Relaxed structures: P42/mnm MoO2(101) on P63/mmc Hf(10-11)

2 cells of MoO2(101) on 3 of Hf(10-11), with [1-1-1] along [1-10-1]; the film is strained by +2.1% and −2.8% in the plane and +0.6% along its normal. The learned potential PET-MAD placed the film on the substrate, for up to three pairs of terminations. DFT then relaxed up to 6 Å on each side of the interface, with the rest of the substrate held and the rest of the film rigid, and the same atoms of each slab alone.

The interface (30 Hf, 20 Mo and 40 O atoms), relaxed in r2SCAN+rVV10:
90
Lattice="-4.7741 -5.7287 0 4.7741 -5.7287 0 0 0 35.84" pbc="T T F"
Hf 0.001 -10.298 6.682
Hf -1.591 -4.57 6.682
Hf 1.592 -4.57 6.682
Hf -3.187 -7.151 7.05
Hf -0.004 -7.151 7.05
Hf 3.179 -7.151 7.05
Hf -1.589 -9.029 8.933
Hf 1.594 -9.029 8.933
Hf 0.003 -3.3 8.933
Hf -1.594 -5.935 9.407
Hf 1.588 -5.935 9.407
Hf -0.003 -0.206 9.407
Hf 0 -7.722 11.42
Hf -1.591 -1.994 11.42
Hf 1.591 -1.994 11.42
Hf -3.183 -4.637 11.823
Hf 0 -4.637 11.823
Hf 3.183 -4.637 11.823
Hf 1.61 -6.362 13.818
Hf -1.569 -6.42 13.924
Hf -0.016 -0.662 13.853
Hf -0.007 -9.058 14.244
Hf -1.628 -3.396 14.167
Hf 1.553 -3.279 14.271
Hf -3.191 -5.036 16.369
Hf 0.027 -5.029 16.427
Hf 1.503 -7.654 16.509
Hf 3.157 -5.005 16.452
Hf -0.206 -2.064 16.558
Hf -1.633 -7.69 16.89
O -3.422 -7.154 17.694
O 1.564 -5.021 17.906
O -3.164 -4.721 18.372
O 1.472 -7.781 18.485
Mo -1.829 -3.382 18.738
Mo 0.07 -0.199 18.763
Mo 0.193 -6.329 18.884
Mo 2.821 -3.778 18.96
O -1.189 -7.627 19.247
O -0.507 -4.597 19.639
O -0.902 -1.668 19.593
O -0.476 -10.166 19.854
O 1.521 -6.096 20.647
O 1.71 -3.235 20.57
O 1.957 -8.997 20.738
O -3.255 -6.112 20.719
Mo -2.008 -7.349 21.414
Mo 0.623 -10.171 21.505
Mo 2.86 -7.324 21.453
Mo 0.491 -4.503 21.481
O -0.587 -8.66 22.014
O -0.824 -5.834 22.029
O 4.002 -5.797 22.07
O -0.591 -2.925 22.059
O -2.977 -7.749 23.039
O 1.789 -7.738 23.062
O -3.154 -4.882 23.122
O 1.59 -4.888 23.061
Mo 0.502 -9.069 23.669
Mo -1.885 -6.209 23.665
Mo 2.889 -6.209 23.665
Mo 0.502 -3.34 23.669
O -0.883 -10.298 24.442
O -0.505 -7.43 24.437
O -0.883 -4.569 24.442
O -0.505 -1.702 24.437
O 1.517 -9.01 25.419
O -2.905 -6.146 25.416
O 1.869 -6.146 25.416
O 1.517 -3.281 25.419
Mo 0.565 -7.37 26.217
Mo -1.949 -4.509 26.216
Mo 2.825 -4.509 26.216
Mo 0.565 -1.641 26.217
O -0.773 -8.708 26.8
O -0.613 -5.843 26.804
O 4.161 -5.843 26.804
O -0.773 -2.979 26.8
O 1.627 -7.722 27.892
O -3.016 -4.855 27.897
O 1.758 -4.855 27.897
O 1.627 -1.993 27.892
Mo -1.721 -9.099 28.401
Mo 0.34 -6.233 28.402
Mo -1.721 -3.37 28.401
Mo 0.34 -0.504 28.402
O -0.633 -10.397 29.16
O -0.754 -7.533 29.16
O -0.633 -4.668 29.16
O -0.754 -1.804 29.16

The strained slab of P42/mnm MoO2(101) alone (20 Mo and 40 O atoms), relaxed in r2SCAN+rVV10:
60
Lattice="-4.7741 -5.7287 0 4.7741 -5.7287 0 0 0 24" pbc="T T F"
O 1.618 -7.938 6.668
O -3.067 -5.074 6.666
O 1.706 -5.074 6.667
O 1.618 -2.209 6.668
Mo 0.574 -6.494 7.222
Mo -2.022 -3.63 7.222
Mo 2.752 -3.63 7.222
Mo 0.574 -0.765 7.222
O -0.57 -10.438 7.889
O -0.881 -7.574 7.887
O -0.569 -4.708 7.888
O -0.88 -1.845 7.887
O 1.838 -9.25 8.926
O -3.288 -6.385 8.927
O 1.486 -6.385 8.927
O 1.837 -3.522 8.927
Mo 0.468 -10.477 9.716
Mo -1.917 -7.614 9.713
Mo 2.857 -7.614 9.713
Mo 0.468 -4.748 9.716
O -0.606 -8.913 10.294
O -0.844 -6.049 10.293
O 3.931 -6.049 10.293
O -0.606 -3.184 10.294
O 1.769 -8.033 11.312
O -3.219 -5.168 11.315
O 1.555 -5.168 11.315
O 1.769 -2.304 11.312
Mo 0.469 -9.342 11.921
Mo -1.918 -6.482 11.917
Mo 2.856 -6.482 11.917
Mo 0.469 -3.613 11.921
O -0.538 -7.703 12.689
O -0.916 -4.842 12.693
O 3.858 -4.842 12.693
O -0.538 -1.974 12.689
O 1.485 -9.283 13.67
O -2.938 -6.419 13.668
O 1.836 -6.419 13.668
O 1.485 -3.554 13.67
Mo 0.532 -7.643 14.469
Mo -1.982 -4.782 14.468
Mo 2.792 -4.782 14.468
Mo 0.532 -1.914 14.469
O -0.806 -8.981 15.052
O -0.646 -6.116 15.056
O 4.128 -6.116 15.056
O -0.806 -3.252 15.052
O 1.594 -7.994 16.144
O -3.049 -5.128 16.148
O 1.725 -5.128 16.148
O 1.594 -2.266 16.144
Mo 0.307 -6.506 16.654
Mo -1.754 -3.643 16.652
Mo 3.02 -3.643 16.652
Mo 0.307 -0.777 16.654
O -0.787 -7.805 17.412
O -0.666 -4.941 17.412
O 4.108 -4.941 17.412
O -0.787 -2.077 17.412
